Relaxed point defects in LiTaB2O6 (R-3)

Each is one defect in a periodic cell, named by the atoms that it adds and removes. Nearby atoms may have rearranged, and its site needn't be the most stable one. Unless it was free, the lattice is the bulk crystal's, which may come from another functional.

One O vacancy (B26Li13O77Ta13), relaxed in r2SCAN:
129
Lattice="2.3861 -9.6434 -4.9925 9.5445 -2.7552 4.9925 -7.1583 -6.8881 4.9925" pbc="T T T"
Ta 4.757 -10.957 -2.474
Ta 0.011 -10.929 -2.495
Ta 2.415 -6.948 -2.526
B 2.447 -9.244 -1.563
O 1.528 -10.271 -1.48
O 3.772 -9.658 -1.386
B 0.014 -13.706 -1.305
O 4.202 -12.481 -1.319
O -0.506 -12.435 -1.306
O 6.36 -10.749 -1.319
O -1.065 -9.722 -1.323
B 7.172 -9.643 -1.306
O 3.966 -6.647 -1.338
O 1.362 -5.847 -1.302
B 0.005 -5.6 -1.306
Li -2.415 -12.37 0.049
Li 7.144 -12.4 0.028
Li 4.749 -8.258 -0.017
Li -0.219 -8.333 0.134
Li 2.408 -4.056 0.134
Li 2.464 -12.467 0.156
O -3.723 -15.006 1.194
O 10.03 -12.275 1.181
O -1.784 -16.396 1.3
B 2.386 -15.154 1.321
B -2.361 -15.148 1.252
O 1.019 -15.02 1.347
O 5.789 -14.994 1.338
O -1.565 -14.027 1.324
O 3.177 -14.028 1.336
O 7.942 -13.984 1.344
O -4.147 -12.293 1.276
O 5.318 -12.261 1.335
B -0.011 -11.02 1.327
B 4.746 -11.012 1.311
B 9.496 -11.024 1.278
O 3.378 -10.887 1.313
O 8.134 -10.853 1.32
O -3.966 -9.917 1.345
O 0.77 -9.89 1.324
O 5.538 -9.89 1.333
O -1.831 -8.132 1.349
O 2.918 -8.127 1.283
B -2.391 -6.875 1.334
B 2.363 -6.868 1.307
B 7.15 -6.873 1.333
O 5.783 -6.726 1.338
O 3.172 -5.756 1.333
O 0.566 -3.982 1.345
O 5.318 -3.989 1.336
B 0.002 -2.728 1.347
O 0.576 -12.261 1.351
O -1.378 -10.888 1.351
O 10.341 -9.946 1.4
O 7.703 -8.131 1.353
O 0.999 -6.73 1.358
O -1.59 -5.757 1.353
O -1.361 -2.586 1.397
O 3.391 -2.595 1.35
O 0.805 -1.613 1.353
Ta -0.004 -13.774 2.506
Ta 4.769 -13.767 2.504
Ta -2.405 -9.65 2.52
Ta 2.367 -9.625 2.47
Ta 7.118 -9.63 2.501
Ta -0.008 -5.484 2.519
Ta 4.758 -5.488 2.5
O 6.124 -16.633 3.623
O 1.811 -11.126 3.647
O 3.946 -9.36 3.631
O 1.356 -8.388 3.64
O 9.07 -7.071 3.644
O -3.197 -5.162 3.648
O 6.607 -2.898 3.613
O 3.969 -17.639 3.657
O 1.38 -16.672 3.664
B 4.758 -16.515 3.665
O -0.545 -15.274 3.671
O 4.176 -15.268 3.657
O 1.583 -13.496 3.673
O 6.334 -13.503 3.674
O -1.033 -12.538 3.666
O 3.746 -12.514 3.66
B -2.4 -12.41 3.685
B 2.38 -12.376 3.676
B 7.114 -12.372 3.683
O -2.968 -11.157 3.673
O 6.525 -11.131 3.663
O -5.567 -9.357 3.674
O -0.81 -9.369 3.668
O 8.689 -9.422 3.69
O -3.402 -8.385 3.668
O 6.111 -8.375 3.663
B -0.011 -8.251 3.677
B -4.769 -8.238 3.683
B 4.743 -8.242 3.668
O -5.326 -6.985 3.655
O -0.572 -6.996 3.673
O 4.171 -6.994 3.655
O 6.345 -5.259 3.668
O 1.58 -5.21 3.669
O 8.527 -4.31 3.666
O -1.008 -4.235 3.687
O 3.748 -4.238 3.662
B 7.163 -4.153 3.667
B 2.381 -4.092 3.683
Li 2.381 -15.084 4.946
Li 4.757 -19.236 4.976
Li 0.006 -10.998 5.002
Li 4.758 -11.019 4.99
Li -2.376 -6.898 5.045
Li 2.388 -6.873 4.992
Li 7.089 -6.882 5.05
B 4.802 -13.813 6.298
O 3.432 -13.681 6.339
O 0.81 -12.659 6.345
O 2.965 -10.909 6.33
B 2.402 -9.653 6.305
B -2.405 -9.621 6.32
O 1.034 -9.51 6.318
O 5.79 -9.489 6.332
O -1.59 -8.511 6.325
O 3.199 -8.532 6.314
O 0.574 -6.758 6.319
O 5.346 -6.721 6.319
B 4.777 -5.468 6.316
Ta 2.411 -12.424 7.498
Ta 0.004 -8.272 7.479
Ta 4.775 -8.232 7.485
